Relaxed structures from a DFT study of a Ga dangling bond (backed by three N) near the interface of SiO2 on the polar faces of GaN

They can include metastable forms and reference structures, such as a clean host or a free molecule. Learned potentials proposed many of the starting structures, and made any amorphous part.

A reaction's end (Ga79H7N75O73Si33, charge +1), relaxed in HSE06:
267
Lattice="11.4786 0 0 -0.4415 11.4701 0 0.483 -0.349 25.1699" pbc="T T T"
N 8.46 7.223 0.518
N 2.306 8.866 0.453
N 4.594 11.132 0.621
N 9.382 4.203 0.715
N 3.224 5.751 0.731
N 0.121 6.499 0.734
N 5.411 8.028 0.704
N 6.247 4.898 0.758
N 10.712 9.582 0.839
N 1.892 0.478 0.861
N 10.313 1.207 0.92
N 7.197 1.943 0.912
N 1.01 3.487 0.865
N 7.721 10.368 0.861
N 4.109 2.739 0.978
Ga 4.074 9.366 1.225
Ga 8.013 5.452 1.267
Ga 1.882 7.081 1.272
Ga 10.255 7.754 1.259
Ga 7.199 8.563 1.33
Ga 1.031 10.106 1.322
Ga 6.759 0.131 1.391
Ga 3.72 0.901 1.358
Ga 8.976 2.451 1.442
Ga 2.764 4.014 1.444
Ga 11.123 4.758 1.371
Ga 4.997 6.219 1.379
Ga 0.564 1.721 1.502
Ga 5.878 3.203 1.531
Ga 9.456 10.907 1.498
N 4.089 9.334 3.232
N 3.677 0.907 3.342
N 11.145 4.742 3.333
N 8.057 5.513 3.263
N 4.983 6.273 3.324
N 1.897 7.064 3.263
N 10.25 7.792 3.255
N 7.188 8.552 3.287
N 1.022 10.086 3.29
N 6.75 0.137 3.355
N 0.582 1.695 3.427
N 8.95 2.455 3.398
N 5.866 3.208 3.447
N 2.765 3.996 3.382
N 9.417 10.862 3.425
Ga 0.119 6.54 3.905
Ga 8.505 7.277 3.935
Ga 5.412 8.066 3.92
Ga 2.347 8.832 3.933
Ga 10.74 9.557 3.944
Ga 1.91 0.394 3.961
Ga 10.286 1.187 4.021
Ga 7.189 1.917 4.008
Ga 4.082 2.696 4.001
Ga 0.997 3.491 3.997
Ga 9.372 4.258 3.961
Ga 6.314 5.013 3.977
Ga 3.213 5.788 3.951
Ga 7.634 10.331 3.967
Ga 4.543 11.096 3.958
N 1.893 0.396 5.921
N 7.172 1.929 5.948
N 0.995 3.476 5.935
N 9.37 4.259 5.919
N 6.303 5.015 5.931
N 3.225 5.778 5.909
N 0.126 6.537 5.892
N 8.503 7.29 5.905
N 5.424 8.063 5.901
N 2.348 8.84 5.908
N 10.745 9.57 5.905
N 7.633 10.335 5.928
N 4.544 11.103 5.929
N 10.284 1.177 5.973
N 4.076 2.707 5.958
Ga 3.65 0.906 6.548
Ga 8.937 2.465 6.529
Ga 5.858 3.229 6.548
Ga 2.749 4.004 6.546
Ga 11.144 4.743 6.522
Ga 1.904 7.051 6.507
Ga 10.266 7.806 6.528
Ga 9.41 10.834 6.535
Ga 6.755 0.142 6.559
Ga 0.592 1.684 6.557
Ga 8.052 5.521 6.583
Ga 4.986 6.284 6.56
Ga 7.186 8.561 6.561
Ga 4.115 9.326 6.562
Ga 1.011 10.099 6.56
N 6.765 0.148 8.521
N 3.64 0.911 8.507
N 0.605 1.679 8.522
N 8.919 2.463 8.461
N 5.843 3.237 8.503
N 2.717 4.016 8.497
N 11.139 4.726 8.479
N 4.992 6.28 8.537
N 1.926 7.057 8.464
N 10.258 7.811 8.496
N 7.194 8.566 8.534
N 1.011 10.11 8.55
N 9.431 10.821 8.492
N 8.031 5.518 8.554
N 4.131 9.328 8.552
Ga 10.265 1.183 9.002
Ga 0.137 6.527 8.975
Ga 7.164 1.956 9.12
Ga 4.052 2.733 9.054
Ga 9.366 4.226 9.116
Ga 3.232 5.763 9.142
Ga 2.339 8.836 9.1
Ga 4.549 11.15 9.113
Ga 1.906 0.413 9.219
Ga 0.973 3.466 9.173
Ga 6.269 4.989 9.23
Ga 8.502 7.292 9.183
Ga 5.462 8.034 9.196
Ga 10.742 9.562 9.19
Ga 7.67 10.351 9.156
N 10.23 1.195 10.881
N 3.983 2.775 10.942
N 0.197 6.535 10.875
N 7.121 1.966 11.073
N 9.351 4.215 11.057
N 3.229 5.771 11.115
N 2.372 8.837 11.099
N 7.737 10.376 11.107
N 4.53 11.166 11.099
N 0.892 3.44 11.202
N 8.502 7.277 11.171
N 5.479 8.057 11.226
N 10.788 9.502 11.241
N 1.93 0.421 11.292
N 6.214 4.964 11.251
Ga 1.908 7.04 11.468
Ga 4.149 9.365 11.468
Ga 11.085 4.828 11.605
Ga 10.316 7.636 11.646
Ga 6.8 0.171 11.694
Ga 3.751 1.062 11.735
Ga 0.425 1.582 11.695
Ga 8.917 2.42 11.654
Ga 5.719 3.125 11.718
Ga 9.527 10.925 11.665
Ga 2.706 3.981 11.788
Ga 8.018 5.454 11.761
Ga 7.268 8.634 11.88
Ga 1.069 10.075 11.934
Ga 4.94 6.277 11.966
O 10.688 6.026 13.078
O 10.965 0.335 13.165
O 4.87 2.053 13.193
H 2.707 3.97 13.318
H 1.182 6.697 13.313
O 6.632 -0.175 13.427
O 8.952 1.993 13.413
O 8.223 5.311 13.541
H 1.809 7.113 13.494
O 7.397 8.941 13.669
O 1.444 9.688 13.66
O 4.785 6.361 13.785
Si 9.828 0.929 14.239
Si 9.629 5.566 14.252
Si 7.07 10.359 14.39
O 8.498 11.121 14.709
Si 4.949 2.411 14.804
O 3.08 7.994 14.834
O 6.057 3.612 14.878
O 10.149 4.234 14.969
Si 2.366 9.453 14.951
O 3.554 10.561 14.955
Si 3.929 6.635 15.127
O 3.498 2.899 15.316
O 2.806 5.455 15.296
O 9.636 6.812 15.28
O 10.585 1.666 15.455
O 5.392 1.165 15.713
O 0.976 3.482 15.695
O 6.107 10.237 15.7
Si 10.888 3.184 15.946
Si 2.486 3.998 15.936
O 7.373 5.825 16.012
Si 4.73 11.049 15.975
Si 6.776 4.301 16.165
O 1.534 9.516 16.311
Si 8.522 6.922 16.439
O 4.764 6.779 16.535
O 7.897 3.285 16.71
O 8.194 8.498 16.657
O 10.505 9.835 16.85
O 5.612 4.443 17.284
O 10.339 3.322 17.476
O 2.636 4.116 17.51
Si 0.489 9.559 17.521
Si 9.027 9.626 17.49
O 4.227 10.782 17.481
O 8.124 10.953 17.673
Si 5.266 5.925 17.857
O 9.112 6.435 17.859
Si 8.809 3.182 18.056
O 0.527 8.138 18.312
O 0.906 10.771 18.523
O 6.604 6.415 18.672
O 8.555 1.797 18.82
Si 2.75 4.849 18.927
O 4.063 5.808 18.917
Si 4.878 -0.209 19.019
Si 8.011 0.288 18.984
O 9.384 9.179 19.008
O 6.424 0.225 19.128
O 8.348 4.343 19.096
Si 8.134 5.951 19.061
O 1.459 5.776 19.211
O 4.006 1.134 19.279
Si 0.991 7.273 19.607
O 2.914 3.628 19.944
O 4.021 10.02 19.999
Si 1.197 -0.161 20.054
O 2.27 8.015 20.248
O 1.659 1.373 20.273
Si 3.137 2.073 20.283
O 8.154 11.061 20.329
O 8.6 6.611 20.447
Si 9.436 10.09 20.355
O 10.697 11.088 20.473
O 11.229 7.113 20.655
Si 2.869 9.35 20.939
O 1.675 10.433 21.041
Si 9.766 7.352 21.295
O 9.482 8.938 21.47
O 3.962 2.18 21.663
O 5.356 0.048 22.352
O 3.245 8.921 22.465
Si 4.833 1.485 22.811
O 9.645 6.755 22.82
O 5.728 8.969 23.431
O 4.933 4.503 23.512
O 1.134 7.655 23.533
O 9.79 2.246 23.634
O 6.037 2.258 23.578
O 11.063 4.611 23.56
O 2.337 5.05 23.579
O 8.369 4.428 23.657
O 6.973 6.575 23.67
O 7.792 -0.238 23.833
O 1.125 1.188 23.753
O 4.273 6.929 23.826
O 8.321 8.645 23.842
Si 2.305 8.704 23.788
Ga 5.608 10.709 23.791
Ga 0.776 5.906 23.939
Si 8.527 7.06 23.946
O 1.673 10.207 23.885
O 9.912 10.66 23.851
O 3.702 1.049 23.96
Ga 6.607 4.016 23.969
Ga 10.858 0.902 24.11
Si 9.797 3.783 24.059
Si 3.784 5.397 24.102
Si 5.737 7.569 24.104
Si 2.322 0.286 24.27
Si 8.448 10.176 24.262
H 1.504 3.085 25.013
H 11.139 9.354 24.994
H 7.651 1.56 25.057
H 4.67 2.408 25.134
